Relaxed structures: amorphous SiO2/HfO2 with an oxide layer of 75% Sr and 25% Yb

Each slab has the added oxide between SiO2 below and HfO2 above. Learned potentials melted, quenched and relaxed it. DFT then relaxed only its middle, for up to 12 steps.

A slab (Hf24O105Si24Sr6Yb2), relaxed in r2SCAN:
161
Lattice="10.5 0 0 0 10.5 0 0 0 29" pbc="T T F"
O 7.487 4.775 5.15
O 4.785 4.361 5.259
O 6.222 2.207 5.422
O 2.153 3.563 5.619
O 9.976 4.324 5.583
O 9.567 6.902 5.615
Si 6.265 3.812 5.708
O 1.538 8.068 5.835
O 0.274 1.742 5.909
Si 8.825 5.439 5.912
O 9.984 9.557 6.004
O 6.051 10.086 5.982
O 8.296 1.01 6.075
Si 3.409 4.463 6.142
Si 0.625 3.317 6.153
O 2.889 5.972 6.164
O 4.306 8.141 6.239
Si 6.728 1.001 6.406
Si 10.488 8.053 6.353
Si 9.77 0.587 6.496
Si 2.859 7.511 6.603
Si 5.507 8.925 6.985
O 6.395 3.799 7.328
O 8.242 5.737 7.399
O 6.797 7.999 7.423
O 0.604 3.731 7.707
O 3.838 4.085 7.676
O 6.477 1.127 8.034
O 0.049 7.833 8.005
O 9.853 0.628 8.103
Si 7.15 6.618 8.216
O 2.609 7.785 8.187
Si 5.287 4.387 8.338
O 4.895 9.647 8.303
O 5.663 5.964 8.404
Si 1.251 8.149 9.012
Si 5.627 0.319 9.191
Si 1.039 3.532 9.282
Si 0.08 0.511 9.546
O 7.917 6.93 9.578
O 1.152 9.699 9.551
O 0.915 1.918 9.689
O 2.4 3.948 9.937
O 5.431 3.918 9.884
O 10.379 4.511 10.024
O 4.686 1.166 10.106
O 0.923 7.138 10.238
O 6.801 10.16 10.246
O 9.698 0.358 10.865
Si 0.277 5.801 10.907
Si 7.869 6.648 11.14
Si 5.392 4.68 11.326
O 4.919 8.719 11.306
Sr 3.144 2.212 11.435
O 4.103 5.683 11.441
O 6.798 5.512 11.505
Si 6.435 9.239 11.535
O 9.365 6.249 11.678
O 7.495 8.04 11.843
Sr 7.884 1.63 11.934
O 1.318 5.489 12.102
Si 2.833 6.035 12.418
O 2.712 7.679 12.41
O 5.361 3.607 12.514
Sr 0.757 9.695 12.524
Si 3.937 8.747 12.626
O 3.274 10.174 12.906
O 6.566 10.089 12.951
O 1.421 1.292 13.667
O 9.289 2.12 13.72
O 3.135 5.42 13.837
O 4.968 8.161 13.775
O 9.809 9.01 14.245
Sr 9.362 6.563 14.383
Si 5.971 9.327 14.398
Si 0.184 1.904 14.505
Yb 5.167 4.638 14.564
O 3.635 3.157 14.825
Yb 3.38 1.103 14.932
O 7.202 4.992 15.117
O 5.067 10.372 15.133
O 0.612 3.319 15.21
O 7.17 8.635 15.234
Hf 2.256 4.5 15.616
O 10.241 0.891 15.785
O 0.884 5.985 15.783
Hf 8.903 9.62 15.854
Sr 8.522 3.111 16.145
O 3.994 5.646 16.111
O 7.467 0.752 16.246
O 9.362 7.657 16.619
O 2.267 1.238 16.675
O 4.82 1.718 16.844
Sr 7.074 6.541 17.134
Si 6.278 1.113 17.286
Hf 0.189 6.508 17.591
O 2.335 4.324 17.691
Hf 0.556 0.819 17.776
O 9.514 9.967 17.791
O 9.292 5.088 17.855
O 5.608 4.774 17.966
O 2.046 9.763 17.991
Hf 3.891 5.908 18.058
O 5.629 10.336 18.105
Hf 3.574 0.77 18.272
O 6.881 2.274 18.314
O 9.815 2.348 18.32
O 2.159 6.978 18.358
O 4.945 7.513 18.456
O 1.823 1.673 19.122
O 7.52 7.869 19.087
O 0.012 7.623 19.316
Hf 5.772 3.558 19.435
Hf 9.298 3.847 19.438
O 4.145 2.325 19.46
Hf 2.341 3.5 19.547
Hf 1.88 8.629 19.544
Hf 5.839 8.931 19.526
Hf 9.067 9.04 19.528
O 3.834 9.819 19.934
O 7.483 4.531 20.03
O 0.563 4.572 19.981
O 3.907 4.855 19.954
O 0.423 10.047 20.035
O 7.45 10.168 20.1
O 2.204 3.573 21.645
O 5.706 3.57 21.643
O 9.201 3.572 21.642
O 2.208 8.823 21.649
O 5.702 8.821 21.643
O 9.203 8.821 21.645
O 5.702 0.849 21.842
O 9.203 0.848 21.839
O 2.204 0.851 21.841
O 2.204 6.101 21.839
O 5.704 6.098 21.837
O 9.204 6.1 21.84
Hf 0.453 4.988 22.127
Hf 3.954 4.986 22.126
Hf 7.453 4.986 22.126
Hf 0.453 10.237 22.13
Hf 3.953 10.236 22.131
Hf 7.452 10.236 22.127
Hf 2.204 2.324 23.23
Hf 5.703 2.324 23.23
Hf 9.202 2.324 23.227
Hf 2.205 7.572 23.232
Hf 5.704 7.573 23.227
Hf 9.204 7.573 23.23
O 0.451 3.62 23.601
O 3.955 3.619 23.601
O 7.454 3.62 23.604
O 0.453 8.869 23.605
O 3.957 8.868 23.607
O 7.451 8.869 23.602
O 0.453 1.179 23.654
O 3.951 1.177 23.656
O 7.454 1.178 23.652
O 0.455 6.427 23.654
O 3.955 6.425 23.652
O 7.454 6.427 23.651

A slab (Hf24O105Si24Sr6Yb2), relaxed in r2SCAN:
161
Lattice="10.5 0 0 0 10.5 0 0 0 29" pbc="T T F"
O 8.751 1.072 5.245
O 0.899 1.515 5.362
O 9.747 3.645 5.452
O 7.981 8.925 5.522
O 6.188 0.344 5.723
O 9.071 6.394 5.729
O 3.649 1.097 5.777
Si 9.928 2.061 5.832
Si 7.746 10.481 5.962
O 7.373 4.471 6.101
Si 8.949 4.845 6.234
Si 2.13 1.106 6.36
Si 8.864 7.868 6.404
O 10.311 8.581 6.483
Si 5.07 1.144 6.575
O 5.533 2.681 6.741
O 1.906 10.106 6.937
Si 6.373 3.944 7.252
O 9.815 1.931 7.462
O 2.064 2.247 7.494
O 8.029 0.079 7.568
O 5.334 5.141 7.593
Si 0.784 9.171 7.62
O 9.45 4.824 7.791
O 8.181 7.773 7.889
O 4.922 0.519 8.075
O 1.421 7.861 8.306
Si 9.256 0.728 8.4
O 7.304 3.575 8.545
O 10.433 10.126 8.632
O 3.167 4.187 8.742
Si 4.35 5.271 8.861
O 3.718 6.763 8.941
Si 2.384 2.801 8.957
Si 8.477 4.633 9.089
Si 2.677 7.891 9.315
Si 4.121 0.289 9.44
O 3.252 9.406 9.358
Si 8.395 7.509 9.511
O 7.751 5.984 9.576
O 3.122 1.541 9.667
O 0.968 2.819 9.761
O 8.78 1.109 9.88
O 9.847 7.567 10.159
O 5.075 5.027 10.301
O 9.444 4.301 10.353
O 7.494 8.489 10.485
O 5.171 0.298 10.638
O 2.055 7.537 10.778
Si 0.094 3.338 11.027
Sr 0.497 9.725 11.229
Si 8.475 1.22 11.505
O 6.96 1.692 11.789
O 4.383 2.629 11.806
Si 5.23 5.592 11.812
O 6.142 6.879 11.829
Si 5.353 1.382 11.862
O 9.601 2.377 11.907
O 1.122 4.033 12.04
O 3.838 8.812 11.989
Si 7.241 8.053 12.058
Si 2.875 7.536 12.201
O 3.727 6.123 12.336
Sr 10.224 6.215 12.253
O 8.994 10.479 12.355
O 1.482 0.798 12.776
O 5.849 4.628 12.948
O 6.398 9.168 12.914
Yb 2.584 2.51 12.996
O 8.431 7.586 13.023
O 4.738 0.534 13.168
Si 4.807 9.415 13.164
O 1.705 7.543 13.291
Sr 10.253 1.109 14.324
Si 5.521 3.739 14.279
O 6.513 2.45 14.447
O 3.954 3.512 14.407
O 4.327 8.497 14.389
Sr 2.797 5.572 14.611
O 1.309 3.208 14.815
O 0.19 5.644 14.781
O 9.272 3.345 15.357
Si 0.198 4.176 15.451
Sr 7.283 8.521 15.522
O 6.092 4.54 15.643
Sr 0.658 8.177 15.649
Hf 7.478 3.058 16.064
O 2.337 10.002 16.064
O 5.538 10.144 16.139
O 9.357 9.907 16.19
Hf 4.036 8.685 16.358
O 2.675 7.022 16.559
O 5.424 7.368 16.707
O 0.448 4.502 17.086
O 7.465 1.692 17.567
O 7.954 6.895 17.634
O 0.433 1.53 17.7
O 7.696 4.294 17.661
Hf 2.34 0.464 17.771
O 4.02 1.829 17.789
Yb 5.865 5.621 17.761
O 0.313 6.922 17.83
O 3.884 4.765 17.874
Hf 5.616 0.347 17.968
Hf 2.131 5.699 18.028
Hf 9.364 0.017 18.071
Hf 9.324 5.486 18.132
O 3.943 9.712 18.206
O 7.187 9.595 18.279
O 0.921 9.612 18.366
O 1.981 3.964 19.217
Hf 3.91 3.165 19.289
O 5.792 3.853 19.313
Hf 7.55 7.931 19.34
Hf 0.497 2.62 19.393
Hf 7.489 2.845 19.401
O 9.394 3.87 19.38
O 9.286 9.053 19.45
Hf 0.507 8.051 19.495
O 5.972 1.365 19.743
O 9.228 1.36 19.71
O 2.253 1.461 19.716
O 6.016 6.717 19.659
O 2.156 6.769 19.674
O 9.296 6.598 19.802
O 7.549 4.877 21.348
O 0.548 10.132 21.348
O 4.049 10.127 21.346
O 7.553 10.126 21.346
O 0.555 4.883 21.353
O 4.047 4.875 21.35
O 0.551 2.16 21.539
O 4.05 2.153 21.543
O 7.552 2.153 21.542
O 0.552 7.408 21.542
O 4.05 7.402 21.544
O 7.552 7.402 21.543
Hf 2.298 1.042 21.828
Hf 5.8 1.04 21.83
Hf 9.302 1.04 21.831
Hf 2.3 6.29 21.837
Hf 5.8 6.289 21.833
Hf 9.303 6.291 21.832
Hf 0.551 3.626 22.934
Hf 4.05 3.624 22.933
Hf 7.551 3.624 22.931
Hf 0.552 8.878 22.932
Hf 4.051 8.876 22.93
Hf 7.553 8.875 22.931
O 2.301 4.919 23.313
O 5.799 4.917 23.306
O 9.298 4.918 23.303
O 2.299 10.17 23.301
O 5.8 10.168 23.302
O 9.299 10.169 23.306
O 2.299 2.476 23.357
O 5.801 2.476 23.356
O 9.303 2.477 23.359
O 2.301 7.73 23.36
O 5.801 7.727 23.357
O 9.302 7.727 23.359

A slab (Hf24O105Si24Sr6Yb2), relaxed in r2SCAN:
161
Lattice="10.5 0 0 0 10.5 0 0 0 30" pbc="T T F"
O 8.5 3.417 5.307
O 6.526 1.433 5.825
Si 7.221 2.867 6.227
O 3.839 0.305 6.395
O 5.876 3.805 6.439
Si 9.366 3.855 6.696
Si 5.399 0.698 6.792
O 9.153 5.465 6.849
O 0.466 3.497 6.916
O 6.089 9.77 7.059
O 1.533 9.385 7.246
Si 2.679 0.043 7.543
O 3.312 3.668 7.54
O 8.234 2.994 7.579
O 7.688 7.738 7.637
O 1.906 1.447 7.775
Si 1.785 3.06 7.842
Si 4.943 3.433 7.75
O 5.182 1.82 7.982
Si 8.811 6.591 7.97
O 10.291 7.312 8.162
Si 6.584 8.789 8.227
Si 1.046 8.331 8.425
O 5.242 8.067 8.849
O 5.672 4.279 8.93
O 2.461 7.602 8.868
O 3.459 9.999 8.889
O 8.081 5.749 9.167
O 1.367 3.552 9.338
O 7.314 9.8 9.276
Si 3.756 8.474 9.421
O 0.505 9.265 9.639
Si 6.796 4.97 9.832
O 9.605 2.432 10.443
O 1.342 1.06 10.496
Si 0.745 2.565 10.507
Sr 8.758 8.494 10.594
O 7.283 3.716 10.674
O 6.145 6.04 10.883
O 3.975 8.713 11.001
Si 0.788 10.148 11.081
O 0.446 6.716 11.254
Si 8.446 2.981 11.438
O 9.865 10.207 11.808
O 5.514 0.403 12.045
O 1.11 3.152 11.96
O 6.285 8.4 12.099
Si 4.986 9.38 12.075
Si 6.465 6.791 12.261
O 1.811 9.669 12.3
O 7.678 1.885 12.39
O 9.176 4.052 12.409
O 8.083 6.765 12.521
Si 0.971 6.605 12.712
Si 6.269 1.386 13.121
Si 0.12 3.747 13.095
O 2.418 7.243 13.18
O 0.88 5.139 13.535
O 5.61 6.243 13.495
Si 2.569 8.835 13.494
O 4.169 9.231 13.477
O 5.229 2.584 13.557
O 10.468 7.549 13.673
Si 8.912 7.191 13.864
Sr 9.281 0.46 14.002
O 10.343 2.792 14.358
O 6.84 0.68 14.451
O 8.349 8.488 14.591
O 2.715 2.373 14.841
O 8.937 5.84 14.796
Si 4.247 2.91 14.85
O 4.114 4.56 14.961
Si 5.182 5.778 14.991
O 2.19 9.17 15.054
O 6.541 5.139 15.658
Sr 1.146 4.146 15.893
O 4.676 7.031 15.859
Sr 6.482 9.098 15.965
Si 8.052 5.581 16.113
O 4.839 2.211 16.181
Yb 2.896 0.754 16.261
Sr 10.201 8.43 16.453
Sr 7.187 2.342 16.572
Yb 3.087 7.995 16.844
O 8.407 10.45 16.858
O 1.433 6.51 17.011
O 4.407 9.914 16.953
O 1.117 0.008 17.108
O 8.568 4.39 17.073
O 8.157 6.872 17.079
O 0.505 3.784 18.418
O 3.006 1.327 18.507
O 3.362 6.787 18.681
O 6.468 9.434 18.742
O 6.396 4.2 18.773
O 3.211 4.253 18.759
Hf 1.471 5.565 18.842
O 6.365 6.706 18.808
O 10.081 9.099 18.814
Hf 8.371 10.431 18.8
Hf 4.654 0.015 18.932
Hf 8.099 5.59 18.862
O 2.936 9.298 18.85
O 7.14 1.535 18.965
O 10.021 6.209 19.043
Hf 1.197 0.15 19.091
O 9.854 1.237 19.271
Hf 4.819 5.496 19.287
Hf 10.372 3.001 20.135
O 4.844 1.666 20.195
Hf 3.105 2.79 20.158
Hf 6.518 2.881 20.254
Hf 6.534 8.09 20.314
O 1.416 6.896 20.417
Hf 10.051 7.839 20.359
Hf 3.075 8.015 20.383
O 1.453 1.697 20.465
O 8.435 3.917 20.46
O 8.195 6.878 20.505
O 4.778 9.44 20.703
O 8.281 9.415 20.723
O 4.834 4.128 20.802
O 1.427 4.237 20.76
O 4.808 6.878 20.766
O 1.301 9.394 20.787
O 3.098 3.009 22.401
O 6.595 3.013 22.404
O 10.101 3.017 22.4
O 3.1 8.261 22.392
O 6.6 8.265 22.397
O 10.099 8.267 22.401
O 3.101 0.288 22.595
O 6.602 0.292 22.59
O 10.101 0.293 22.587
O 3.099 5.535 22.588
O 6.601 5.54 22.591
O 10.098 5.544 22.598
Hf 1.346 4.425 22.883
Hf 4.849 4.42 22.882
Hf 8.35 4.427 22.885
Hf 1.35 9.675 22.879
Hf 4.851 9.674 22.879
Hf 8.351 9.676 22.879
Hf 3.1 1.758 23.985
Hf 6.601 1.758 23.985
Hf 10.101 1.76 23.981
Hf 3.101 7.008 23.976
Hf 6.601 7.011 23.98
Hf 10.1 7.014 23.985
O 1.349 0.61 24.408
O 4.853 0.611 24.406
O 8.351 0.61 24.407
O 1.346 3.052 24.357
O 4.846 3.053 24.361
O 8.352 3.052 24.355
O 1.352 5.863 24.409
O 4.85 5.862 24.402
O 8.348 5.864 24.414
O 1.352 8.304 24.352
O 4.849 8.303 24.35
O 8.349 8.305 24.353

A slab (Hf24O105Si24Sr6Yb2), relaxed in r2SCAN:
161
Lattice="10.5 0 0 0 10.5 0 0 0 29" pbc="T T F"
O 8.848 3.365 5.23
O 1.021 2.878 5.25
O 9.662 0.844 5.381
O 3.728 3.622 5.416
O 1.872 5.429 5.437
O 8.934 8.699 5.378
O 8.555 5.945 5.46
O 5.6 1.878 5.718
O 6.349 4.383 5.712
Si 10.038 2.383 5.77
Si 2.183 3.877 5.846
Si 7.954 4.515 5.976
O 3.03 7.819 6.064
Si 8.817 10.15 6.112
Si 5.149 3.364 6.164
Si 9.135 7.288 6.179
O 4.617 9.996 6.233
O 7.244 10.468 6.229
Si 1.817 6.752 6.392
O 0.26 7.228 6.357
Si 5.798 0.552 6.609
Si 4.233 8.568 6.899
O 5.679 7.827 7.094
O 10.024 2.492 7.398
O 2.139 3.711 7.466
O 8.223 7.359 7.538
O 8.171 4.303 7.592
O 9.385 9.998 7.614
O 4.959 3.397 7.792
O 2.187 6.271 7.904
O 5.723 0.973 8.191
Si 9.48 3.697 8.34
Si 6.803 7.678 8.263
O 0.044 4.913 8.442
O 3.749 8.803 8.413
O 1.15 9.013 8.411
Si 1.66 4.864 8.499
Si 10.202 9.527 8.895
Si 5.339 2.345 8.954
O 6.422 6.428 9.237
O 6.902 8.964 9.229
Si 2.477 8.858 9.398
O 0.122 0.497 9.573
O 3.976 2.255 9.836
O 9.05 3.324 9.834
O 6.513 2.72 9.946
O 2.317 4.461 9.959
O 9.35 8.832 10.061
O 2.609 10.325 10.202
O 2.569 7.807 10.566
Si 7.803 8.869 10.605
Si 1.262 0.617 10.682
Si 2.919 3.099 10.682
Si 7.742 3.341 10.828
Si 6.559 6.284 10.88
O 1.675 2.14 11.049
O 7.236 4.846 11.207
O 7.666 7.421 11.315
O 5.199 6.675 11.627
O 7.128 9.973 11.551
Sr 4.556 9.082 11.883
O 3.635 3.663 12.04
O 0.711 10.317 11.974
O 8.08 2.459 12.094
Sr 2.889 6.113 12.157
Yb 7.232 0.848 13.121
Si 0.136 10.454 13.447
Si 4.285 3.321 13.536
O 5.662 2.527 13.647
O 1.019 6.683 13.702
O 3.208 8.207 13.79
O 9.074 10.471 13.8
O 0.656 1.384 14.037
O 3.202 2.258 14.189
O 4.359 4.759 14.318
O 5.621 10.455 14.335
Si 1.736 7.927 14.423
O 0.778 9.291 14.408
Si 1.775 2.107 14.955
Sr 10.4 5.464 15.432
O 1.203 3.502 15.464
Sr 4.906 8.597 15.616
Yb 5.539 1.642 15.772
O 6.855 3.664 16.035
O 1.835 7.551 16.012
Sr 9.809 0.219 16.219
O 1.957 1.034 16.195
Hf 5.231 4.892 16.17
O 6.327 6.687 16.293
O 7.365 0.7 16.485
O 4.353 3.255 16.691
O 4.367 0.838 17.603
O 9.332 2.356 17.625
O 3.699 5.814 17.6
Sr 2.201 3.589 17.691
O 8.716 5.498 17.677
O 0.867 5.613 17.674
Hf 7.742 3.61 17.821
O 3.498 8.777 17.784
O 8.638 8.806 17.808
Hf 2.456 0.08 17.898
O 6.157 8.921 17.855
Hf 7.246 7.064 18.026
Hf 2.067 7.224 17.987
O 0.909 9.211 18.067
Hf 7.316 0.024 18.301
O 6.208 4.971 18.303
O 6.611 2.124 18.634
O 1.266 1.363 18.792
Hf 10.085 5.459 19.299
Hf 4.825 1.721 19.382
Hf 10.137 2.19 19.449
Hf 4.626 5.511 19.39
Hf 9.922 8.751 19.371
Hf 4.773 8.868 19.387
O 5.896 7.141 19.549
O 0.697 3.835 19.64
O 0.686 7.183 19.581
O 8.947 0.188 19.677
O 3.87 3.588 19.727
O 5.958 0.021 19.825
O 3.39 0.097 19.837
O 8.621 3.751 19.806
O 8.642 7.134 19.8
O 3.358 7.159 19.833
O 4.587 1.91 21.497
O 9.834 1.907 21.477
O 4.585 5.408 21.496
O 9.834 5.402 21.481
O 4.587 8.904 21.495
O 9.835 8.908 21.479
O 2.059 1.906 21.684
O 7.306 1.903 21.68
O 2.06 5.402 21.686
O 7.305 5.405 21.674
O 2.061 8.908 21.685
O 7.306 8.903 21.671
Hf 3.175 0.157 21.978
Hf 8.423 0.154 21.958
Hf 3.177 3.654 21.982
Hf 8.423 3.655 21.959
Hf 3.178 7.156 21.979
Hf 8.425 7.154 21.959
Hf 0.582 1.904 23.067
Hf 5.841 1.902 23.078
Hf 0.586 5.401 23.069
Hf 5.842 5.404 23.075
Hf 0.586 8.905 23.066
Hf 5.843 8.901 23.074
O 9.79 0.16 23.432
O 9.792 3.653 23.434
O 9.793 7.155 23.433
O 6.989 0.148 23.492
O 1.731 0.154 23.499
O 4.546 0.157 23.45
O 1.734 3.651 23.503
O 4.547 3.658 23.455
O 6.99 3.655 23.492
O 1.732 7.154 23.495
O 4.546 7.155 23.455
O 6.991 7.154 23.49

A slab (Hf24O105Si24Sr6Yb2), relaxed in r2SCAN:
161
Lattice="10.5 0 0 0 10.5 0 0 0 29" pbc="T T F"
O 0.058 4.29 5.108
O 0.013 8.662 5.1
O 9.067 2.102 5.216
O 8.322 10.027 5.178
O 1.52 6.485 5.35
O 8.272 7.332 5.373
O 2.578 8.879 5.439
O 6.614 1.457 5.497
O 2.605 4.09 5.473
O 8.034 4.657 5.57
Si 9.034 8.709 5.749
Si 9.26 3.594 5.777
Si 1.323 4.971 5.847
Si 1.286 8.006 5.828
Si 8.101 0.973 5.852
O 4.821 10.1 5.863
O 4.25 2.17 5.957
O 4.728 7.453 5.994
O 4.949 4.838 6.295
Si 3.943 8.838 6.29
Si 5.319 1.043 6.353
Si 3.852 3.66 6.385
Si 8.076 6.075 6.377
Si 5.199 6.271 6.999
O 6.773 6.34 7.261
O 9.481 3.463 7.394
O 1.049 8.034 7.44
O 9.126 8.83 7.374
O 8.233 0.871 7.475
O 1.112 4.947 7.475
O 9.29 6.03 7.458
O 5.707 0.946 7.943
O 3.523 3.583 7.945
O 3.565 8.89 7.869
Si 10.117 4.784 8.098
O 4.507 6.543 8.447
Si 10.39 8.672 8.376
Si 7.152 0.854 8.694
O 1.491 1.993 8.722
O 0.404 10.145 8.71
Si 3.969 7.907 9.145
Si 2.537 3.168 9.211
Si 0.72 0.894 9.641
O 7.242 10.027 9.568
O 10.069 4.784 9.672
O 9.856 7.879 9.675
O 7.367 2.078 9.784
Sr 5.634 3.941 9.782
O 2.224 4.628 9.867
O 7.437 5.338 9.896
O 5.185 8.505 10.016
O 9.817 1.554 10.129
O 2.828 7.29 10.11
O 3.321 2.409 10.415
Si 8.774 5.068 10.652
Si 6.46 9.214 10.729
O 1.557 0.467 10.933
Si 2.693 5.826 10.9
Si 8.564 2.131 10.982
Si 9.242 7.848 11.202
O 7.603 8.189 11.286
O 4.216 5.335 11.422
O 8.78 3.662 11.516
O 9.248 6.263 11.679
Si 2.602 1.94 11.911
O 5.891 10.078 11.961
O 5.828 3.316 12.108
O 1.721 6.039 12.119
O 10.117 8.823 12.1
O 8.468 1.235 12.297
O 3.496 0.726 12.463
O 1.075 2.231 12.477
Yb 10.481 0.381 12.633
Si 4.558 4.133 12.613
O 3.207 3.275 12.781
Si 4.585 10.185 13.032
O 3.968 8.707 13.123
Sr 0.505 4.392 13.362
Sr 5.82 7.173 13.468
Sr 1.713 7.935 13.614
O 4.884 4.948 13.966
Sr 6.905 1.863 14.202
O 5.106 0.283 14.424
O 0.929 10.305 14.406
O 10.14 7.857 14.924
O 2.022 4.88 15.17
O 8.464 0.228 15.305
O 7.292 7.087 15.378
O 9.848 4.806 15.539
O 4.441 7.12 15.616
Hf 3.907 5.044 15.797
Hf 10.077 9.654 15.802
Sr 3.057 0.303 16.023
Hf 9.14 6.629 16.139
O 4.14 3.077 16.346
Hf 5.94 7.44 16.844
O 7.192 2.526 16.88
Hf 0.934 4.525 16.913
O 1.132 9.428 17.113
O 5.477 5.431 17.209
O 5.831 9.45 17.179
Yb 7.459 0.443 17.286
O 9.076 8.527 17.315
O 0.158 6.244 17.523
O 1.571 2.545 17.591
O 2.86 5.199 17.556
O 7.981 5.972 17.776
O 9.505 0.517 17.882
Hf 6.886 4.144 17.946
Hf 3.579 2.744 18.218
O 3.966 0.793 18.334
O 10.106 3.912 18.496
O 5.091 7.579 18.764
Hf 10.494 9.187 18.753
Hf 10.358 1.922 18.986
O 5.262 3.738 19.047
Hf 4.078 5.762 19.185
Hf 5.053 9.675 19.161
Hf 9.561 5.831 19.253
O 6.635 0.322 19.362
O 1.035 0.238 19.53
O 2.841 4.004 19.691
O 7.792 4.332 19.716
O 0.187 7.524 19.723
O 2.784 6.862 19.986
O 8.853 1.657 20.462
O 3.716 9.904 20.718
O 0.748 2.23 20.802
O 0.298 5.264 20.849
O 8.646 6.491 20.957
O 8.818 9.322 21.013
O 5.229 5.705 21.073
O 6.133 9.08 21.154
Hf 1.737 3.874 21.319
Hf 6.721 4.187 21.34
Hf 7.163 0.425 21.422
Hf 2.022 0.529 21.354
O 6.026 2.265 21.494
Hf 1.629 7.136 21.576
O 1.171 9.105 21.691
O 3.049 2.425 21.846
Hf 7.3 7.609 22.102
Hf 9.72 2.11 22.264
O 2.665 5.331 22.325
O 8.354 3.606 22.386
Hf 9.509 5.418 22.482
Hf 4.508 9.245 22.557
Hf 9.893 9.389 22.723
O 7.231 5.681 22.788
O 3.212 7.659 22.783
O 8.543 0.567 22.93
O 0.541 0.661 22.875
Hf 4.635 2.016 22.927
O 0.317 3.799 22.907
Hf 4.519 5.918 22.888
O 5.827 0.326 23.048
O 0.092 7.078 22.968
O 3.314 0.308 23.087
O 5.597 7.631 23.321
O 4.966 3.966 23.402
O 8.359 8.367 23.494

A slab (Hf24O105Si24Sr6Yb2), relaxed in r2SCAN:
161
Lattice="10.5 0 0 0 10.5 0 0 0 29" pbc="T T F"
O 4.976 3.59 5.311
O 7.311 4.863 5.363
O 5.118 6.359 5.371
O 6.064 8.851 5.423
O 5.819 0.955 5.512
O 8.28 0.032 5.644
O 8.697 2.614 5.617
O 0.345 1.408 5.69
O 3.318 1.573 5.789
Si 5.746 4.946 5.827
O 3.46 8.271 6.026
Si 6.719 10.214 6.048
Si 4.845 2.131 6.063
O 9.864 5.05 6.12
Si 5.002 7.804 6.101
Si 9.296 1.217 6.193
Si 8.514 4.124 6.175
Si 1.825 1.175 6.367
O 1.703 10.051 6.373
O 1.164 7.209 6.578
Si 2.095 8.552 6.853
Si 0.31 5.913 7.152
O 5.679 4.941 7.46
O 5.481 2.404 7.573
O 1.847 2.175 7.655
O 7.958 3.794 7.671
O 5.318 7.782 7.701
O 6.62 9.999 7.685
O 9.252 0.925 7.823
O 1.253 4.799 7.885
Si 6.4 3.652 8.144
O 9.771 6.56 8.178
O 2.117 8.838 8.451
Si 1.799 3.466 8.634
Si 5.643 9.071 8.634
O 8.858 8.914 8.852
O 4.357 10.012 8.952
Si 8.995 0.024 9.136
Si 9.566 7.56 9.439
O 3.145 3.793 9.465
Si 2.892 9.732 9.564
O 6.451 3.559 9.688
O 0.763 2.84 9.81
O 10.381 0.262 9.929
O 7.801 0.523 10.118
O 6.092 8.525 10.111
O 2.357 0.653 10.186
O 0.422 7.73 10.335
O 2.292 5.958 10.439
Si 0.9 1.357 10.483
O 8.545 6.93 10.492
O 2.84 8.65 10.756
Si 3.119 4.606 10.926
Si 1.852 7.385 10.988
O 4.555 4.993 11.515
Si 7.263 0.735 11.641
Yb 6.318 3.898 11.644
Si 6.102 8.463 11.732
O 5.996 1.68 11.782
O 2.312 3.756 12.033
O 8.182 4.858 12.002
Si 8.342 6.452 12.017
O 0.565 1.523 12.101
O 6.899 9.771 12.301
O 6.892 7.186 12.399
O 9.972 9.594 12.44
O 4.652 8.57 12.46
O 8.501 1.362 12.577
O 2.053 7.283 12.646
Sr 10.446 4 12.715
Si 9.944 0.588 12.955
Sr 3.764 1.917 13.048
O 9.532 6.74 13.1
Si 3.278 8.257 13.348
O 5.914 3.5 13.733
O 2.333 9.498 13.77
Yb 0.198 8.391 13.977
O 10.23 0.634 14.551
O 8.927 3.795 14.611
O 3.937 7.619 14.673
Hf 7.32 2.812 14.869
Sr 4.64 5.271 15.029
O 3.34 3.206 15.136
Sr 6.136 9.27 15.108
O 8.946 8.77 15.291
O 4.348 0.747 15.379
O 7.467 0.871 15.381
Sr 8.635 6.096 15.464
O 1.067 7.556 15.932
Si 3.516 1.949 16.098
Hf 9.028 0.01 16.177
O 6.557 7.043 16.157
Sr 2.866 9.324 16.18
O 6.542 3.91 16.311
O 2.052 1.275 16.504
O 9.667 1.729 17.507
O 4.243 2.444 17.555
O 9.615 6.14 17.625
O 4.987 8.884 17.668
O 4.625 5.68 17.751
Hf 0.829 7.176 17.825
O 0.117 9.449 17.821
O 7.995 10.032 17.875
Hf 6.095 7.196 18.008
Hf 0.948 0.943 18.105
Hf 5.83 3.842 18.119
O 1.744 5.489 18.408
O 7.008 5.342 18.73
O 2.67 0.09 18.764
O 2.567 7.836 18.797
O 7.045 2.541 18.93
O 1.629 2.421 19.178
O 7.682 7.71 19.209
Hf 8.891 2.297 19.315
Hf 3.375 5.889 19.308
Hf 9.063 9.229 19.253
Hf 3.503 2.016 19.433
Hf 8.786 5.907 19.381
Hf 3.993 9.233 19.359
O 4.436 3.936 19.786
O 9.63 4.049 19.812
O 10.179 7.488 19.814
O 9.933 0.557 19.88
O 4.851 7.388 19.897
O 4.828 0.517 19.954
O 3.528 2.248 21.516
O 8.779 2.244 21.515
O 3.53 5.741 21.511
O 8.777 5.746 21.511
O 3.527 9.258 21.508
O 8.776 9.257 21.507
O 0.803 2.247 21.715
O 6.053 2.243 21.705
O 0.8 5.744 21.708
O 6.051 5.739 21.712
O 0.801 9.248 21.705
O 6.05 9.243 21.708
Hf 4.934 0.494 21.997
Hf 10.184 0.496 22
Hf 4.935 3.99 22.002
Hf 10.187 3.993 22.003
Hf 4.94 7.492 21.998
Hf 10.188 7.496 21.995
Hf 2.271 2.245 23.102
Hf 7.518 2.241 23.098
Hf 2.273 5.744 23.094
Hf 7.523 5.74 23.096
Hf 2.272 9.248 23.092
Hf 7.523 9.245 23.094
O 1.119 0.493 23.526
O 3.561 0.496 23.471
O 6.367 0.494 23.523
O 8.81 0.493 23.472
O 1.122 3.997 23.529
O 3.563 3.995 23.474
O 6.37 3.989 23.527
O 8.81 3.995 23.471
O 1.126 7.496 23.517
O 3.564 7.497 23.464
O 6.376 7.491 23.523
O 8.815 7.497 23.464
